Relaxed structures: monolayer GeS on Al(110)

The learned potential PET-MAD placed the sheet on the contact. DFT then relaxed the sheet and the contact's outer planes.

The sheet on a slab of the contact (Al60Ge14S14), relaxed in r2SCAN+rVV10:
88
Lattice="-7.065 4.6067 0 -10.5975 -9.2134 0 0 0 26.2235" pbc="T T F"
Al -12.187 -7.371 6.998
Al -7.595 -5.528 6.998
Al -11.481 -4.607 6.998
Al -15.366 -3.685 6.998
Al -6.888 -2.764 6.998
Al -10.774 -1.843 6.998
Al -2.296 -0.921 6.998
Al -6.182 0 6.998
Al -10.068 0.921 6.998
Al -5.475 2.764 6.998
Al -9.891 -6.449 8.309
Al -13.777 -5.528 8.309
Al -5.299 -4.607 8.309
Al -9.184 -3.685 8.309
Al -13.07 -2.764 8.309
Al -4.592 -1.843 8.309
Al -8.478 -0.921 8.309
Al 0 0 8.309
Al -3.886 0.921 8.309
Al -7.772 1.843 8.309
Al -12.187 -7.371 9.768
Al -7.595 -5.528 9.768
Al -11.481 -4.607 9.768
Al -15.366 -3.685 9.768
Al -6.888 -2.764 9.768
Al -10.774 -1.843 9.768
Al -2.296 -0.921 9.768
Al -6.182 0 9.768
Al -10.068 0.921 9.768
Al -5.475 2.764 9.768
Al -9.891 -6.449 11.118
Al -13.777 -5.528 11.118
Al -5.299 -4.607 11.118
Al -9.184 -3.685 11.118
Al -13.07 -2.764 11.118
Al -4.592 -1.843 11.118
Al -8.478 -0.921 11.118
Al 0 0 11.118
Al -3.886 0.921 11.118
Al -7.772 1.843 11.118
Al -2.275 -0.989 12.502
Al -12.178 -7.386 12.584
Al -7.599 -5.532 12.611
Al -11.495 -4.577 12.627
Al -15.332 -3.643 12.6
Al -6.888 -2.774 12.583
Al -10.808 -1.863 12.64
Al -6.181 0.026 12.631
Al -10.027 0.898 12.616
Al -5.542 2.775 12.611
Al -3.868 0.928 13.817
Al -9.97 -6.413 13.942
Al -13.82 -5.596 13.857
Al -9.128 -3.667 13.931
Al -4.637 -1.924 13.858
Al -8.434 -0.877 13.925
Al -12.357 -0.014 13.914
Al -17.512 -4.503 13.976
Al -13.162 -2.754 14.092
Al -7.74 1.908 14.198
Ge -2.058 -0.459 15.062
S -13.964 -6.132 16.148
Ge -16.218 -5.277 16.186
Ge -4.348 -1.06 16.247
S -10.479 -6.267 16.32
Ge -12.176 -4.507 16.284
S -6.558 1.786 16.323
Ge -8.512 -4.762 16.4
S -14.05 -2.024 16.384
Ge -11.798 -0.188 16.548
Ge -8.277 -0.894 16.612
S -10.317 -2.124 16.786
S -6.672 -2.554 16.941
S -10.188 1.588 16.867
S -1.675 0.223 18.336
S -15.951 -4.429 18.406
Ge -10.626 -7.459 18.748
S -12.313 -4.275 18.654
Ge -14.183 -2.756 18.714
S -8.737 -4.513 18.781
Ge -6.729 1.578 18.847
S -12.175 -0.207 18.919
S -8.374 -0.203 18.927
S -4.946 0.071 18.951
Ge -3.309 1.644 19.031
Ge -10.449 -2.788 19.117
Ge -6.825 -3.07 19.241
Ge -10.243 1.339 19.202

The sheet on a slab of the contact (Al70Ge14S14), relaxed in r2SCAN+rVV10:
98
Lattice="-7.065 4.6067 0 -10.5975 -9.2134 0 0 0 27.6862" pbc="T T F"
Al -9.891 -6.449 6.99
Al -13.777 -5.528 6.99
Al -5.299 -4.607 6.99
Al -9.184 -3.685 6.99
Al -13.07 -2.764 6.99
Al -4.592 -1.843 6.99
Al -8.478 -0.921 6.99
Al 0 0 6.99
Al -3.886 0.921 6.99
Al -7.772 1.843 6.99
Al -12.187 -7.371 8.297
Al -7.595 -5.528 8.297
Al -11.481 -4.607 8.297
Al -15.366 -3.685 8.297
Al -6.888 -2.764 8.297
Al -10.774 -1.843 8.297
Al -2.296 -0.921 8.297
Al -6.182 0 8.297
Al -10.068 0.921 8.297
Al -5.475 2.764 8.297
Al -9.891 -6.449 9.764
Al -13.777 -5.528 9.764
Al -5.299 -4.607 9.764
Al -9.184 -3.685 9.764
Al -13.07 -2.764 9.764
Al -4.592 -1.843 9.764
Al -8.478 -0.921 9.764
Al 0 0 9.764
Al -3.886 0.921 9.764
Al -7.772 1.843 9.764
Al -12.187 -7.371 11.155
Al -7.595 -5.528 11.155
Al -11.481 -4.607 11.155
Al -15.366 -3.685 11.155
Al -6.888 -2.764 11.155
Al -10.774 -1.843 11.155
Al -2.296 -0.921 11.155
Al -6.182 0 11.155
Al -10.068 0.921 11.155
Al -5.475 2.764 11.155
Al -9.891 -6.449 12.552
Al -13.777 -5.528 12.552
Al -5.299 -4.607 12.552
Al -9.184 -3.685 12.552
Al -13.07 -2.764 12.552
Al -4.592 -1.843 12.552
Al -8.478 -0.921 12.552
Al 0 0 12.552
Al -3.886 0.921 12.552
Al -7.772 1.843 12.552
Al -2.295 -0.979 13.912
Al -12.191 -7.379 14.029
Al -6.893 -2.78 14.028
Al -7.599 -5.524 14.058
Al -11.49 -4.586 14.1
Al -15.349 -3.642 14.054
Al -10.807 -1.862 14.111
Al -6.178 0.016 14.078
Al -10.04 0.873 14.066
Al -5.543 2.771 14.056
Al -13.815 -5.564 15.301
Al -4.612 -1.894 15.292
Al -3.879 0.944 15.267
Al -9.961 -6.444 15.372
Al -5.307 -4.6 15.351
Al -17.56 -4.538 15.392
Al -9.129 -3.678 15.385
Al -8.446 -0.903 15.351
Al -13.176 -2.747 15.504
Al -7.753 1.89 15.611
Ge -2.143 -0.504 16.48
S -13.975 -6.17 17.572
Ge -16.225 -5.311 17.617
Ge -12.136 -4.562 17.72
S -10.457 -6.366 17.762
Ge -8.518 -4.864 17.827
S -14.014 -2.093 17.828
Ge -4.486 -1.127 17.763
S -6.565 1.736 17.756
Ge -8.291 -0.897 18.05
Ge -11.812 -0.249 17.98
S -10.318 -2.159 18.205
S -10.225 1.572 18.297
S -6.681 -2.554 18.378
S -1.656 0.184 19.777
S -15.932 -4.486 19.854
S -12.293 -4.342 20.107
Ge -10.592 -7.509 20.201
S -8.732 -4.547 20.213
Ge -14.157 -2.826 20.164
S -4.934 0.037 20.347
Ge -6.734 1.558 20.257
S -12.195 -0.232 20.358
S -8.388 -0.209 20.366
Ge -10.442 -2.834 20.544
Ge -3.29 1.61 20.451
Ge -10.274 1.324 20.631
Ge -6.834 -3.102 20.681
